Relaxed surfaces of SiSSc2 (I41/amd)

Miller indices refer to the conventional cell with roughly a = 5.3 Å, c = 10.7 Å. A slab's termination, or an adsorbate's site, needn't be the most stable one. Unless it was free, the lattice is the bulk crystal's, which may come from another functional.

A (100) slab (8 S, 16 Sc and 8 Si atoms), relaxed in r2SCAN:
32
Lattice="5.3531 0 0 0 10.7058 0 0 0 22.9297" pbc="T T F"
Si 0 0.012 7.302
Si 2.677 2.665 7.302
S 0 5.393 7.4
S 2.677 7.989 7.4
Sc 0 2.733 7.556
Sc 2.677 5.342 7.595
Sc 0 8.04 7.595
Sc 2.677 10.649 7.556
Sc 0 0.006 10.059
S 0 2.678 10.132
Sc 2.677 2.67 10.059
Sc 0 5.352 10.127
Sc 2.677 8.03 10.127
S 2.677 10.704 10.132
Si 2.677 5.35 10.188
Si 0 8.032 10.188
Si 2.677 2.68 12.742
Si 0 10.703 12.742
Sc 2.677 0 12.802
Sc 0 2.677 12.802
S 0 5.351 12.798
S 2.677 8.031 12.798
Sc 2.677 5.359 12.871
Sc 0 8.023 12.871
Sc 2.677 2.687 15.335
Sc 0 10.695 15.335
Sc 0 5.296 15.374
Sc 2.677 8.086 15.374
S 2.677 0.04 15.529
S 0 2.637 15.529
Si 2.677 5.365 15.627
Si 0 8.017 15.627

A (100) slab with H added as an adsorbate (1 H, 16 S, 32 Sc and 16 Si atoms), relaxed in r2SCAN with the first 32 atoms held:
65
Lattice="0 10.7058 0 -10.7063 0 0 0 0 22.9297" pbc="T T F"
Si -5.353 0.012 6.052
Si 0 0.012 6.052
Si -8.03 2.665 6.052
Si -2.677 2.665 6.052
S -5.353 5.393 6.15
S 0 5.393 6.15
S -8.03 7.989 6.15
S -2.677 7.989 6.15
Sc -5.353 2.733 6.306
Sc 0 2.733 6.306
Sc -8.03 5.342 6.345
Sc -2.677 5.342 6.345
Sc -5.353 8.04 6.345
Sc 0 8.04 6.345
Sc -8.03 10.649 6.306
Sc -2.677 10.649 6.306
Sc -5.353 0.006 8.809
Sc 0 0.006 8.809
Sc -8.03 2.67 8.809
Sc -2.677 2.67 8.809
S -5.353 2.678 8.882
S 0 2.678 8.882
Si -8.03 5.35 8.938
Si -2.677 5.35 8.938
Sc -5.353 5.352 8.877
Sc 0 5.352 8.877
Sc -8.03 8.03 8.877
Si -5.353 8.032 8.938
Sc -2.677 8.03 8.877
Si 0 8.032 8.938
S -8.03 10.704 8.882
S -2.677 10.704 8.882
Sc -8.032 0.001 11.548
Si -5.357 -0.001 11.492
Si -0.001 0.003 11.491
Si -8.027 2.68 11.498
Sc -5.346 2.677 11.549
Si -2.673 2.68 11.491
Sc -0.001 2.68 11.548
Sc -2.68 -0.001 11.55
Sc -8.038 5.341 11.586
S -5.359 5.348 11.569
S -10.697 5.358 11.555
Sc -2.669 5.357 11.616
S -8.034 8.02 11.57
Sc -5.361 8.024 11.622
S -2.677 8.031 11.553
Sc -0.002 8.035 11.617
Sc -8.018 2.707 14.066
Sc -2.666 2.695 14.076
Sc -10.68 5.331 14.111
Sc -5.257 5.292 14.137
Sc -2.679 8.082 14.125
Sc -8.046 8.164 14.138
Sc -5.349 10.701 14.078
Sc -0.01 10.702 14.077
S -2.68 0.041 14.284
S -8.028 0.083 14.287
S -5.345 2.643 14.285
S -0.006 2.634 14.262
Si -2.627 5.368 14.39
Si -7.933 5.462 14.416
Si -5.364 8.02 14.375
Si 0 8.034 14.386
H -8.866 4.471 15.174

A (100) slab with H added as an adsorbate (1 H, 16 S, 32 Sc and 16 Si atoms), relaxed in r2SCAN with the first 32 atoms held:
65
Lattice="0 10.7058 0 -10.7063 0 0 0 0 22.9297" pbc="T T F"
Si -5.353 0.012 6.052
Si 0 0.012 6.052
Si -8.03 2.665 6.052
Si -2.677 2.665 6.052
S -5.353 5.393 6.15
S 0 5.393 6.15
S -8.03 7.989 6.15
S -2.677 7.989 6.15
Sc -5.353 2.733 6.306
Sc 0 2.733 6.306
Sc -8.03 5.342 6.345
Sc -2.677 5.342 6.345
Sc -5.353 8.04 6.345
Sc 0 8.04 6.345
Sc -8.03 10.649 6.306
Sc -2.677 10.649 6.306
Sc -5.353 0.006 8.809
Sc 0 0.006 8.809
Sc -8.03 2.67 8.809
Sc -2.677 2.67 8.809
S -5.353 2.678 8.882
S 0 2.678 8.882
Si -8.03 5.35 8.938
Si -2.677 5.35 8.938
Sc -5.353 5.352 8.877
Sc 0 5.352 8.877
Sc -8.03 8.03 8.877
Si -5.353 8.032 8.938
Sc -2.677 8.03 8.877
Si 0 8.032 8.938
S -8.03 10.704 8.882
S -2.677 10.704 8.882
Si -8.03 2.704 11.524
Si -2.677 2.669 11.49
S -10.702 5.348 11.548
S -5.357 5.348 11.548
S -2.677 8.025 11.548
Si -10.704 10.699 11.489
Si -5.355 10.699 11.489
Sc -2.677 10.698 11.548
Sc -8.03 0.003 11.555
Sc -5.351 2.67 11.556
Sc -0.002 2.67 11.556
Sc -2.677 5.349 11.612
Sc -8.03 5.395 11.594
S -8.03 8.03 11.559
Sc -5.351 8.022 11.618
Sc -0.002 8.022 11.618
Sc -8.03 2.6 14.099
Sc -2.677 2.667 14.077
Sc -5.299 5.28 14.107
Sc -0.055 5.28 14.107
Sc -8.03 8.043 14.131
Sc -2.677 8.069 14.12
Sc -5.349 10.669 14.077
Sc -0.004 10.669 14.077
S -2.677 0.02 14.277
S -5.349 2.612 14.284
S -0.005 2.612 14.284
S -8.03 10.704 14.296
Si -8.03 5.287 14.379
Si -2.677 5.343 14.375
Si -5.346 7.996 14.374
Si -0.007 7.996 14.374
H -8.03 6.376 15.476
